Relaxed point defects in CaMg4Te5 (R-3m)

Each is one defect in a periodic cell, named by the atoms that it adds and removes. Nearby atoms may have rearranged, and its site needn't be the most stable one. Unless it was free, the lattice is the bulk crystal's, which may come from another functional.

One Ca vacancy (Ca15Mg64Te80, charge -2), relaxed in r2SCAN+rVV10:
159
Lattice="-16.9825 0 0 -8.4913 -14.7073 0 -8.4913 4.9024 17.388" pbc="T T T"
Ca -12.641 -14.705 0
Ca -10.566 -11.113 0.001
Ca -6.416 -11.113 0
Ca -19.113 -11.034 -0.001
Ca -14.851 -11.034 -0.001
Ca -12.736 -7.353 0
Ca -8.491 -7.363 0.001
Ca -4.245 -7.353 0
Ca -16.982 -7.343 -0.001
Ca -10.621 -3.672 0.001
Ca -6.36 -3.672 0.001
Ca -14.908 -3.593 -0.001
Ca -2.074 -3.593 0
Ca -12.832 0.001 0
Ca -8.491 0.001 0
Te -19.114 -13.492 1.932
Te -14.853 -13.492 1.93
Te -21.243 -9.807 1.932
Te -16.984 -9.804 1.939
Te -12.725 -9.808 1.932
Te -19.112 -6.116 1.932
Te -14.856 -6.116 1.933
Te -10.614 -6.128 1.946
Te -6.369 -6.128 1.946
Te -8.492 -2.452 1.946
Te -23.354 -13.485 1.982
Te -10.607 -13.487 1.982
Te -8.492 -9.801 1.952
Te -12.734 -2.454 1.952
Te -4.251 -2.454 1.951
Te -16.982 -2.45 1.984
Mg -25.472 -12.305 3.537
Mg -19.062 -1.204 3.538
Mg -14.902 -1.201 3.537
Mg -21.289 -12.292 3.555
Mg -16.981 -12.269 3.577
Mg -12.673 -12.294 3.555
Mg -23.349 -8.593 3.592
Mg -19.116 -8.574 3.578
Mg -14.847 -8.573 3.577
Mg -10.614 -8.592 3.591
Mg -21.216 -4.897 3.592
Mg -12.748 -4.897 3.592
Mg -8.49 -4.903 3.593
Mg -16.982 -4.833 3.557
Mg -10.624 -1.219 3.592
Mg -6.357 -1.219 3.591
Te -23.363 -11.022 5.325
Te -19.114 -11.039 5.275
Te -14.846 -11.038 5.275
Te -10.597 -11.021 5.324
Te -21.231 -7.352 5.294
Te -12.729 -7.352 5.294
Te -8.488 -7.35 5.298
Te -16.98 -7.342 5.276
Te -19.118 -3.671 5.325
Te -14.842 -3.669 5.324
Te -10.605 -3.682 5.297
Te -6.37 -3.681 5.298
Te -12.734 -0.019 5.323
Te -8.488 -0.008 5.293
Te -4.245 -0.02 5.323
Te -16.981 0 5.35
Mg -25.472 -9.809 7.003
Mg -21.232 -9.811 6.985
Mg -16.98 -9.806 6.963
Mg -12.731 -9.811 6.985
Mg -23.35 -6.128 6.995
Mg -19.101 -6.121 6.986
Mg -14.862 -6.121 6.985
Mg -10.611 -6.128 6.994
Mg -21.223 -2.45 7.003
Mg -8.49 -2.453 6.994
Mg -16.981 -2.447 7.001
Mg -12.739 -2.449 7.001
Mg -19.102 1.224 7.001
Mg -14.862 1.224 7.001
Mg -10.621 1.224 6.985
Mg -6.36 1.225 6.985
Te -16.982 -12.256 8.665
Te -23.354 -8.569 8.696
Te -19.105 -8.579 8.664
Te -14.859 -8.578 8.665
Te -10.609 -8.57 8.694
Te -21.237 -4.902 8.695
Te -16.982 -4.902 8.694
Te -12.727 -4.901 8.692
Te -8.491 -4.902 8.694
Te -19.105 -1.225 8.723
Te -14.859 -1.224 8.724
Te -10.61 -1.233 8.692
Te -6.373 -1.233 8.694
Te -16.982 2.453 8.724
Te -12.736 2.452 8.694
Te -4.245 2.452 8.694
Mg -27.604 -11.028 10.403
Mg -23.343 -11.027 10.403
Mg -19.102 -11.027 10.387
Mg -14.863 -11.027 10.387
Mg -25.474 -7.351 10.393
Mg -21.224 -7.354 10.387
Mg -16.983 -7.356 10.387
Mg -12.74 -7.353 10.385
Mg -23.353 -3.676 10.394
Mg -19.103 -3.682 10.403
Mg -14.863 -3.682 10.402
Mg -10.614 -3.675 10.392
Mg -21.233 0.008 10.403
Mg -16.984 0.003 10.424
Mg -12.733 0.008 10.403
Mg -8.492 0.006 10.385
Te -16.982 -9.802 12.038
Te -29.72 -9.784 12.064
Te -25.475 -9.795 12.095
Te -21.229 -9.785 12.065
Te -27.593 -6.121 12.09
Te -23.359 -6.122 12.09
Te -19.121 -6.133 12.065
Te -14.846 -6.132 12.063
Te -25.476 -2.453 12.09
Te -21.236 -2.452 12.094
Te -16.984 -2.462 12.112
Te -12.733 -2.452 12.094
Te -23.368 1.218 12.064
Te -19.118 1.235 12.113
Te -14.85 1.235 12.112
Te -10.602 1.219 12.063
Mg -27.607 -8.584 13.796
Mg -23.34 -8.584 13.796
Mg -14.901 -8.599 13.85
Mg -16.982 -4.97 13.831
Mg -25.474 -4.9 13.795
Mg -21.217 -4.906 13.796
Mg -12.748 -4.907 13.796
Mg -23.35 -1.211 13.797
Mg -19.117 -1.23 13.811
Mg -14.848 -1.23 13.81
Mg -10.615 -1.21 13.796
Mg -21.291 2.49 13.833
Mg -16.982 2.466 13.811
Mg -12.675 2.489 13.833
Mg -19.062 -8.602 13.85
Mg -8.492 2.502 13.851
Te -25.472 -7.352 15.442
Te -16.982 -7.354 15.403
Te -29.714 -7.349 15.437
Te -21.23 -7.35 15.436
Te -27.595 -3.675 15.442
Te -23.35 -3.675 15.442
Te -25.473 -0.002 15.435
Te -16.98 0.001 15.449
Te -23.357 3.684 15.405
Te -10.61 3.682 15.405
Te -19.108 -3.687 15.455
Te -14.852 -3.687 15.456
Te -21.24 0.005 15.457
Te -12.722 0.003 15.457
Te -19.112 3.689 15.457
Te -14.85 3.69 15.457

One Mg vacancy (Ca16Mg63Te80, charge -2), relaxed in r2SCAN+rVV10:
159
Lattice="-16.9825 0 0 -8.4913 -14.7073 0 -8.4913 4.9024 17.388" pbc="T T T"
Ca -19.107 -11.032 0.001
Ca -14.858 -11.031 0.001
Ca -21.231 -7.352 0.008
Ca -16.982 -7.352 0.001
Ca -12.735 -7.353 0.009
Ca -8.49 -7.351 -0.002
Ca -10.611 -3.678 -0.001
Ca -6.369 -3.679 0
Ca -8.49 -0.003 0.008
Te -23.355 -13.485 1.938
Te -10.61 -13.485 1.938
Te -16.984 -9.806 1.949
Te -16.982 -2.449 1.938
Te -19.105 -13.481 1.951
Te -14.862 -13.48 1.95
Te -21.227 -9.806 1.951
Te -12.741 -9.807 1.951
Te -8.492 -9.805 1.953
Te -19.105 -6.131 1.951
Te -14.863 -6.131 1.951
Te -10.612 -6.128 1.968
Te -6.372 -6.128 1.968
Te -12.738 -2.452 1.954
Te -8.491 -2.454 1.967
Te -4.247 -2.452 1.954
Mg -25.472 -12.258 3.613
Mg -21.232 -12.26 3.606
Mg -16.981 -12.256 3.606
Mg -12.73 -12.26 3.605
Mg -23.352 -8.591 3.617
Mg -19.103 -8.581 3.606
Mg -14.86 -8.581 3.607
Mg -10.611 -8.591 3.616
Mg -21.22 -4.897 3.617
Mg -16.982 -4.898 3.607
Mg -12.743 -4.897 3.616
Mg -8.491 -4.902 3.625
Mg -19.104 -1.227 3.612
Mg -14.858 -1.227 3.613
Mg -10.622 -1.224 3.617
Mg -6.357 -1.223 3.617
Te -23.332 -11.042 5.292
Te -19.098 -11.03 5.301
Te -14.86 -11.03 5.301
Te -10.629 -11.042 5.291
Te -21.223 -7.358 5.307
Te -16.98 -7.36 5.301
Te -12.737 -7.358 5.308
Te -8.489 -7.364 5.326
Te -19.089 -3.689 5.291
Te -14.873 -3.69 5.291
Te -10.619 -3.674 5.327
Te -6.359 -3.674 5.326
Te -16.98 -0.003 5.291
Te -12.732 0.018 5.291
Te -8.488 0.001 5.308
Te -4.244 0.018 5.291
Mg -25.473 -9.84 7.034
Mg -21.237 -9.81 7.01
Mg -16.981 -9.806 7.005
Mg -12.725 -9.81 7.011
Mg -23.34 -6.134 7.028
Mg -19.107 -6.118 7.01
Mg -14.857 -6.119 7.011
Mg -10.624 -6.134 7.03
Mg -21.194 -2.432 7.038
Mg -12.768 -2.432 7.037
Mg -8.49 -2.44 7.029
Mg -10.619 1.218 7.01
Mg -6.358 1.219 7.011
Mg -16.982 -2.399 7.085
Mg -19.057 1.198 7.086
Mg -14.905 1.198 7.086
Te -25.473 -12.174 8.653
Te -21.213 -12.248 8.687
Te -16.981 -12.249 8.69
Te -12.749 -12.249 8.69
Te -23.336 -8.572 8.712
Te -19.099 -8.582 8.687
Te -14.865 -8.583 8.688
Te -10.629 -8.573 8.714
Te -25.475 -4.902 8.711
Te -21.228 -4.917 8.713
Te -16.983 -4.918 8.687
Te -12.74 -4.917 8.715
Te -19.172 -1.264 8.657
Te -14.79 -1.266 8.654
Te -10.602 -1.215 8.714
Te -6.381 -1.215 8.714
Mg -27.555 -11.1 10.398
Mg -23.39 -11.099 10.395
Mg -19.113 -11.034 10.396
Mg -14.851 -11.034 10.396
Mg -25.474 -7.361 10.395
Mg -21.228 -7.353 10.395
Mg -12.738 -7.353 10.397
Mg -16.983 -7.344 10.396
Mg -23.345 -3.671 10.395
Mg -10.623 -3.672 10.396
Mg -19.066 -3.607 10.398
Mg -14.901 -3.607 10.397
Mg -21.147 0.002 10.398
Mg -12.816 0 10.397
Mg -8.491 0.001 10.397
Te -29.718 -9.788 12.075
Te -25.473 -9.787 12.099
Te -21.23 -9.786 12.075
Te -16.983 -9.803 12.077
Te -27.592 -6.122 12.102
Te -23.359 -6.123 12.1
Te -19.122 -6.133 12.075
Te -14.848 -6.134 12.076
Te -25.477 -2.456 12.102
Te -21.245 -2.459 12.098
Te -16.984 -2.53 12.132
Te -12.724 -2.457 12.1
Te -23.364 1.218 12.076
Te -10.601 1.22 12.076
Te -19.17 1.264 12.132
Te -14.795 1.265 12.127
Mg -19.061 -1.201 13.72
Mg -14.904 -1.199 13.72
Mg -16.98 2.401 13.721
Mg -27.597 -8.593 13.788
Mg -23.349 -8.592 13.789
Mg -19.114 -8.573 13.768
Mg -14.849 -8.574 13.769
Mg -25.474 -4.902 13.791
Mg -21.216 -4.895 13.789
Mg -16.983 -4.859 13.765
Mg -12.75 -4.896 13.789
Mg -23.34 -1.217 13.789
Mg -10.626 -1.217 13.79
Mg -21.187 2.429 13.763
Mg -12.776 2.429 13.76
Mg -8.49 2.442 13.769
Te -29.715 -7.352 15.44
Te -25.472 -7.353 15.448
Te -21.228 -7.351 15.44
Te -16.981 -7.342 15.421
Te -27.595 -3.676 15.448
Te -23.35 -3.676 15.447
Te -25.472 -0.002 15.44
Te -23.339 3.672 15.421
Te -10.621 3.672 15.42
Te -19.116 -3.665 15.458
Te -14.846 -3.665 15.456
Te -21.222 -0.016 15.455
Te -16.98 0.001 15.454
Te -12.739 -0.014 15.455
Te -19.087 3.682 15.456
Te -14.871 3.682 15.456
Ca -16.982 -9.806 17.362
Ca -19.104 -6.12 17.381
Ca -14.86 -6.121 17.381
Ca -23.343 1.222 17.38
Ca -10.621 1.223 17.38
Ca -21.221 4.898 17.38
Ca -12.742 4.898 17.38
